Relaxed point defects in CsPdBr3 (P21/c)

Each is one defect in a periodic cell, named by the atoms that it adds and removes. Nearby atoms may have rearranged, and its site needn't be the most stable one. Unless it was free, the lattice is the bulk crystal's, which may come from another functional.

Se in place of one Br atom (Br35Cs12Pd12Se, charge -1), relaxed in r2SCAN+rVV10:
60
Lattice="-6.1784 0 8.7655 -8.7804 0 -9.2279 0 -15.0216 0" pbc="T T T"
Pd -7.691 -14.327 -7.95
Br -7.118 -7.808 -7.398
Br -7.355 -12.081 -7.024
Pd -10.459 -6.801 -6.053
Br -10.017 -9.038 -5.111
Cs -8.595 -2.352 -5.081
Br -4.989 -9.054 -4.958
Cs -10.173 -12.635 -4.469
Br -8.751 -5.979 -4.462
Cs -5.172 -12.642 -4.177
Pd -8.316 -8.222 -3.516
Pd -3.309 -8.215 -3.335
Br -12.701 -14.729 -3.058
Br -7.728 -14.654 -2.912
Br -2.644 -14.731 -2.775
Br -12.988 -10.435 -2.69
Br -8.037 -10.466 -2.587
Br -11.396 -2.927 -2.506
Br -3.03 -10.451 -2.366
Br -6.428 -3.001 -2.406
Br -11.638 -7.216 -2.14
Br -6.651 -7.284 -2.005
Pd -11.038 -0.687 -1.574
Pd -6.067 -0.659 -1.423
Cs -14.19 -5.091 -0.821
Br -10.55 -13.474 -0.651
Cs -9.139 -5.067 -0.72
Cs -4.215 -5.047 -0.562
Se -5.603 -13.552 -0.455
Br -0.603 -13.5 -0.31
Br -14.323 -1.552 -0.101
Br -9.348 -1.533 0.009
Cs -10.744 -9.931 0.072
Cs -5.796 -10.029 0.176
Br -4.379 -1.526 0.158
Cs -0.824 -9.953 0.39
Pd -8.865 -14.324 0.946
Pd -3.924 -14.301 1.074
Br -8.269 -7.791 1.51
Br -3.347 -7.763 1.679
Br -11.93 -4.586 1.898
Br -8.624 -12.095 1.956
Br -3.6 -12.036 2.016
Br -6.964 -4.573 2.097
Br -1.972 -4.558 2.243
Br -12.211 -0.264 2.316
Br -7.328 -0.341 2.52
Br -2.198 -0.291 2.648
Pd -11.636 -6.822 2.86
Pd -6.646 -6.809 3.037
Cs -9.881 -2.402 3.873
Cs -4.754 -2.359 3.868
Br -6.197 -9.04 3.992
Br -9.949 -5.981 4.459
Cs -6.299 -12.635 4.595
Br -4.981 -5.96 4.653
Pd -4.513 -8.196 5.59
Br -7.505 -2.937 6.505
Br -7.848 -7.229 6.952
Pd -7.207 -0.712 7.497

Se in place of one Br atom (Br35Cs12Pd12Se, charge +1), loosely relaxed in r2SCAN+rVV10:
60
Lattice="-6.1784 0 8.7655 -8.7804 0 -9.2279 0 -15.0216 0" pbc="T T T"
Br -7.145 -7.81 -7.364
Br -7.225 -12.012 -7.215
Pd -10.491 -6.741 -6.072
Cs -8.536 -2.35 -5.351
Br -10.056 -8.971 -5.134
Br -4.991 -9.058 -5.007
Cs -10.097 -12.543 -4.779
Cs -5.062 -12.558 -4.436
Br -8.837 -5.91 -4.442
Pd -8.328 -8.169 -3.577
Pd -3.295 -8.224 -3.424
Br -7.508 -14.729 -3.222
Br -12.416 -14.566 -2.953
Br -12.826 -10.441 -2.715
Br -7.986 -10.43 -2.692
Br -6.443 -3.071 -2.534
Br -3.07 -14.732 -2.42
Br -3.004 -10.446 -2.428
Br -11.203 -2.783 -2.358
Br -11.677 -7.152 -2.09
Br -6.644 -7.209 -2.112
Pd -10.725 -0.549 -1.533
Pd -6.342 -0.851 -1.386
Pd -1.241 -0.656 -1.13
Br -9.979 -13.323 -0.818
Cs -14.299 -5.116 -0.77
Cs -9.139 -5.142 -0.645
Cs -4.226 -5.136 -0.586
Se -6.185 -13.857 -0.205
Br -0.762 -13.461 -0.158
Br -14.323 -1.469 -0.224
Cs -10.664 -9.826 0.022
Cs -5.67 -9.844 0.03
Br -9.052 -1.435 0.066
Cs -0.701 -9.832 0.262
Br -4.953 -1.796 0.449
Pd -13.787 -14.259 0.682
Pd -8.452 -14.189 0.937
Pd -4.46 -14.528 1.252
Br -8.204 -7.846 1.53
Br -3.273 -7.758 1.593
Br -8.288 -11.937 1.897
Br -11.955 -4.596 1.875
Br -11.951 -0.173 1.974
Br -4.109 -12.262 2.102
Br -6.948 -4.6 2.156
Br -2.078 -4.5 2.246
Br -2.514 -0.376 2.514
Pd -11.645 -6.822 2.845
Br -7.472 -0.159 2.935
Pd -6.588 -6.85 3.049
Br -6.044 -9.095 3.925
Cs -9.927 -2.476 3.879
Cs -4.835 -2.45 4.23
Br -9.916 -6.004 4.393
Br -4.923 -5.996 4.644
Cs -6.429 -12.559 5.039
Pd -4.442 -8.211 5.585
Br -7.711 -2.876 6.662
Br -7.828 -7.217 6.812

Se in place of one Br atom (Br35Cs12Pd12Se, atomic moments summing to 0.8 μB), loosely relaxed in r2SCAN+rVV10:
60
Lattice="-6.1784 0 8.7655 -8.7804 0 -9.2279 0 -15.0216 0" pbc="T T T"
Br -7.124 -7.8 -7.376
Br -7.252 -12.019 -7.164
Pd -10.484 -6.782 -6.1
Cs -8.577 -2.352 -5.278
Br -10.06 -9.013 -5.147
Br -4.966 -9.044 -5.002
Cs -10.094 -12.629 -4.718
Br -8.829 -5.946 -4.468
Cs -5.041 -12.588 -4.409
Pd -8.337 -8.203 -3.581
Pd -3.273 -8.205 -3.418
Br -7.529 -14.712 -3.195
Br -12.504 -14.569 -2.951
Br -8.008 -10.461 -2.699
Br -12.865 -10.426 -2.701
Br -6.482 -3.101 -2.52
Br -3.023 -14.716 -2.44
Br -2.972 -10.43 -2.435
Br -11.279 -2.794 -2.372
Br -6.657 -7.261 -2.096
Br -11.651 -7.159 -2.089
Pd -10.802 -0.551 -1.529
Pd -6.264 -0.827 -1.421
Pd -1.223 -0.656 -1.131
Br -10.093 -13.326 -0.786
Cs -14.244 -5.077 -0.798
Cs -9.114 -5.074 -0.676
Cs -4.247 -5.122 -0.592
Se -6.079 -13.809 -0.246
Br -0.738 -13.447 -0.199
Br -14.332 -1.475 -0.193
Cs -10.659 -9.849 0.036
Cs -5.72 -9.964 0.058
Br -9.118 -1.424 0.062
Cs -0.715 -9.848 0.287
Br -4.875 -1.759 0.407
Pd -13.821 -14.262 0.71
Pd -8.566 -14.189 0.968
Pd -4.327 -14.506 1.203
Br -8.182 -7.804 1.504
Br -3.294 -7.779 1.572
Br -11.931 -4.581 1.876
Br -8.394 -11.939 1.967
Br -12.043 -0.208 2.044
Br -3.971 -12.242 2.087
Br -6.921 -4.576 2.143
Br -2.04 -4.537 2.215
Br -2.413 -0.412 2.544
Pd -11.626 -6.809 2.84
Br -7.495 -0.201 2.905
Pd -6.565 -6.823 3.035
Br -6.047 -9.07 3.929
Cs -9.988 -2.408 3.936
Cs -4.861 -2.367 4.162
Br -9.905 -5.985 4.396
Br -4.893 -5.971 4.632
Cs -6.413 -12.583 4.941
Pd -4.439 -8.193 5.586
Br -7.707 -2.878 6.659
Br -7.812 -7.194 6.828
